Relaxed point defects in NiAs2O6 (P-31m)

Each is one defect in a periodic cell, named by the atoms that it adds and removes. Nearby atoms may have rearranged, and its site needn't be the most stable one. Unless it was free, the lattice is the bulk crystal's, which may come from another functional.

One O vacancy (As28Ni14O83), relaxed in r2SCAN:
125
Lattice="-4.7729 0 8.8559 -7.1594 -4.1335 -8.8559 16.7052 -4.1335 8.8559" pbc="T T T"
O -3.993 -4.133 -5.487
Ni -7.184 -4.132 -4.417
Ni -2.355 -4.138 -4.398
O 1.515 -5.625 -3.223
O -5.455 -4.137 -3.209
O -0.66 -4.133 -3.217
O -3.263 -2.639 -3.226
As -0.004 -5.513 -2.209
As -4.79 -2.759 -2.218
As -0.017 -2.755 -2.212
As -2.413 -1.382 -2.236
O 5.617 -6.768 -1.228
O -1.529 -5.627 -1.206
O 3.235 -5.622 -1.216
O -8.939 -4.129 -1.152
O -4.116 -4.133 -1.211
O 0.654 -4.127 -1.205
O -6.309 -2.637 -1.208
O -1.543 -2.634 -1.214
Ni -7.132 -4.133 -0.003
Ni -2.389 -4.131 0.001
Ni 2.378 -4.113 0.007
O 3.906 -6.77 1.199
O 8.68 -6.8 1.187
O -3.239 -5.637 1.204
O 1.523 -5.618 1.197
O 6.294 -5.623 1.2
O -5.415 -4.136 1.206
O -0.654 -4.113 1.199
O 4.107 -4.122 1.199
O -7.981 -2.675 1.191
O -3.241 -2.636 1.204
O 1.53 -2.574 1.186
O -0.858 -1.458 1.191
As 2.38 -6.89 2.203
As 7.152 -6.886 2.207
As -4.759 -5.518 2.213
As 0.001 -5.494 2.203
As 4.765 -5.502 2.206
As -4.768 -2.755 2.212
As 0.027 -2.721 2.195
As 4.772 -2.741 2.206
As -2.386 -1.371 2.209
As 2.42 -1.266 2.227
O 7.807 -8.261 3.219
O 0.859 -6.767 3.208
O 5.629 -6.766 3.213
O 10.394 -6.825 3.21
O -1.519 -5.626 3.21
O 3.242 -5.621 3.209
O 8.034 -5.636 3.201
O -4.096 -4.135 3.218
O 0.676 -4.109 3.202
O 5.427 -4.128 3.214
O -6.283 -2.635 3.219
O -1.506 -2.622 3.205
O 3.239 -2.607 3.187
O -3.905 -1.493 3.219
O 5.658 -1.501 3.222
O 0.851 -1.441 3.213
Ni -2.388 -4.127 4.417
Ni 2.381 -4.11 4.403
Ni 7.156 -4.136 4.417
O -0.878 -6.771 5.624
O 3.891 -6.775 5.622
O 1.502 -5.613 5.613
O 6.281 -5.633 5.639
O 11.051 -5.636 5.625
O -0.681 -4.12 5.628
O 4.099 -4.13 5.627
O 8.87 -4.139 5.629
O -3.261 -2.631 5.647
O 1.51 -2.633 5.629
O 6.292 -2.642 5.639
O -5.65 -1.489 5.633
O 3.908 -1.5 5.643
O 8.663 -6.786 5.653
O -0.879 -1.475 5.656
As 2.354 -6.876 6.607
As -0.023 -5.503 6.63
As 4.749 -5.508 6.63
As 9.532 -5.513 6.64
As 4.767 -2.757 6.644
As 9.536 -2.756 6.635
As -0.011 -2.749 6.643
As 2.381 -1.38 6.642
As 7.137 -6.888 6.654
As -2.405 -1.373 6.657
O 5.594 -6.784 7.645
O 3.224 -5.628 7.63
O 12.776 -5.622 7.637
O 0.648 -4.131 7.638
O 5.422 -4.142 7.644
O 10.198 -4.135 7.64
O 14.93 -4.127 7.625
O 3.239 -2.647 7.648
O 8.015 -2.644 7.647
O 8.003 -5.625 7.652
O -1.539 -2.634 7.656
O -3.946 -1.477 7.654
O 0.858 -1.497 7.651
Ni 7.151 -4.151 8.863
Ni 2.383 -4.134 8.854
Ni 11.923 -4.133 8.851
O 6.301 -5.693 10.038
O 11.077 -5.623 10.059
O 4.126 -4.153 10.052
O 8.878 -4.139 10.053
O 13.646 -4.13 10.058
O 1.535 -2.646 10.061
O 6.304 -2.64 10.054
O -0.819 -1.455 10.05
As 4.798 -5.544 11.047
As 7.191 -6.999 11.08
As 9.541 -5.523 11.059
As 4.785 -2.773 11.06
O 8.008 -5.656 12.039
O 5.456 -4.157 12.057
O 10.198 -4.136 12.067
O 3.265 -2.655 12.071
Ni 7.151 -4.148 13.258
Ni 11.922 -4.134 13.269
O 8.861 -4.133 14.469
O 13.644 -4.132 14.502
Ni 11.794 -4.129 17.603
